Relaxed structures: P-43m Cu3TaS4(110) on P4mm BaTiO3(110)

1 cell of Cu3TaS4(110) on 2 of BaTiO3(110), with [001] along [1-10]; the film is strained by +4.8% and +3.2% in the plane and −2.7% along its normal. The learned potential PET-MAD placed the film on the substrate, for up to three pairs of terminations. DFT then relaxed up to 6 Å on each side of the interface, with the rest of the substrate held and the rest of the film rigid, and the same atoms of each slab alone.

The interface (14 Ba, 15 Cu, 42 O, 20 S, 5 Ta and 14 Ti atoms), relaxed in r2SCAN+rVV10:
110
Lattice="0 5.6231 0 -8.0758 0 0 0 0 51.84" pbc="T T F"
O -6.103 1.396 6.781
O -2.065 1.396 6.781
Ba -4.04 5.618 7.802
Ba -0.002 5.618 7.802
Ti -6.017 2.592 8.045
Ti -1.979 2.592 8.045
O -4.111 2.929 7.964
O -0.073 2.929 7.964
O -6.12 4.353 9.287
O -2.082 4.353 9.287
O -6.091 1.456 9.451
O -2.053 1.456 9.451
Ba -8.06 2.79 10.801
Ba -4.022 2.79 10.801
Ti -5.972 5.542 10.757
Ti -1.935 5.542 10.757
O -4.129 5.612 10.755
O -0.091 5.612 10.755
O -6.101 1.406 12.183
O -2.063 1.406 12.183
O -6.101 4.217 12.183
O -2.063 4.217 12.183
Ba -8.063 0 13.589
Ba -4.025 0 13.589
Ti -5.989 2.812 13.589
O -4.123 2.812 13.589
Ti -1.951 2.812 13.589
O -0.085 2.812 13.589
O -6.101 1.406 14.995
O -2.063 1.406 14.995
O -6.101 4.217 14.995
O -2.063 4.217 14.995
Ti -5.989 0 16.401
O -4.123 0 16.401
Ti -1.951 0 16.401
O -0.085 0 16.401
Ba -8.063 2.812 16.401
Ba -4.025 2.812 16.401
O -6.101 1.406 17.806
O -2.063 1.406 17.806
O -6.101 4.217 17.806
O -2.063 4.217 17.806
Ba -8.063 0 19.212
Ba -4.025 0 19.212
Ti -5.989 2.812 19.212
O -4.123 2.812 19.212
Ti -1.951 2.812 19.212
O -0.085 2.812 19.212
O -6.104 1.426 20.621
O -2.07 1.432 20.594
O -6.108 4.223 20.649
O -2.058 4.227 20.633
Ba -4.002 2.824 21.992
Ba -0.001 2.826 21.966
Ti -5.962 5.606 22.027
O -4.145 5.622 22.007
O -0.097 0.035 22.061
Ti -1.941 5.616 22.064
O -6.043 1.412 23.433
O -2.137 1.433 23.37
O -2.115 4.353 23.499
O -6.133 4.378 23.55
O -0.14 2.833 24.543
Ti -5.949 2.781 24.65
Ti -1.95 2.776 24.721
O -4.098 2.948 24.773
Ba -8.04 0.131 25.003
Ba -4.023 0.045 25.115
O -2.143 1.41 26.071
O -6.325 2.136 26.248
S -1.506 3.969 26.881
Cu -7.744 2.628 27.421
Ta -2.25 1.952 28.034
S -4.203 0.65 28.294
S -0.361 0.72 28.536
Cu -2.43 4.999 28.769
Cu -4.352 2.076 30.069
S -2.401 3.262 30.128
S -6.36 3.466 30.13
Cu -0.359 2.239 30.196
S -4.471 0.776 32.013
S -0.152 0.761 32.015
Ta -6.349 2.111 32.011
Cu -6.353 4.927 32.016
Cu -4.327 2.16 33.887
Cu -0.284 2.163 33.886
S -6.339 3.459 33.881
S -2.3 3.461 33.893
S -4.19 0.761 35.763
S -0.433 0.776 35.761
Ta -2.311 2.111 35.759
Cu -2.315 4.927 35.764
Cu -4.322 2.163 37.634
Cu -0.289 2.16 37.635
S -6.338 3.461 37.641
S -2.301 3.459 37.629
S -4.471 0.776 39.509
S -0.152 0.761 39.511
Ta -6.349 2.111 39.507
Cu -6.353 4.927 39.512
Cu -0.341 2.228 41.331
Cu -4.345 2.107 41.403
S -2.354 3.445 41.39
S -6.356 3.463 41.371
S -0.372 0.791 43.158
Cu -2.243 4.953 43.185
S -4.111 0.747 43.268
Ta -2.309 2.14 43.292
Cu -0.178 2.398 44.671
S -1.968 3.607 45.079

The strained slab of P-43m Cu3TaS4(110) alone (15 Cu, 20 S and 5 Ta atoms), relaxed in r2SCAN+rVV10:
40
Lattice="0 5.6231 0 -8.0758 0 0 0 0 32" pbc="T T F"
S -1.534 3.62 6.806
S -4.092 0.809 8.193
Ta -2.176 2.095 8.364
S -0.369 0.684 8.623
Cu -2.392 4.943 8.574
Cu -0.041 4.037 8.666
Cu -4.373 2.024 10.127
S -6.407 3.487 10.203
S -2.448 3.358 10.334
Cu -0.428 2.16 10.363
S -4.479 0.777 12.101
S -0.161 0.763 12.103
Ta -6.358 2.113 12.099
Cu -6.362 4.928 12.104
Cu -4.335 2.161 13.976
Cu -0.293 2.165 13.974
S -6.347 3.46 13.969
S -2.309 3.463 13.981
S -0.441 0.777 15.849
Ta -2.32 2.113 15.847
S -4.199 0.763 15.851
Cu -2.324 4.928 15.852
Cu -4.331 2.165 17.722
Cu -0.297 2.161 17.724
S -6.347 3.463 17.729
S -2.309 3.46 17.717
S -4.479 0.777 19.597
S -0.161 0.763 19.599
Ta -6.358 2.113 19.595
Cu -6.362 4.928 19.6
Cu -0.349 2.23 21.419
Cu -4.354 2.109 21.491
S -2.363 3.447 21.478
S -6.365 3.464 21.46
S -0.381 0.793 23.246
Cu -2.252 4.955 23.273
S -4.119 0.748 23.356
Ta -2.318 2.141 23.381
Cu -0.187 2.4 24.759
S -1.976 3.609 25.167
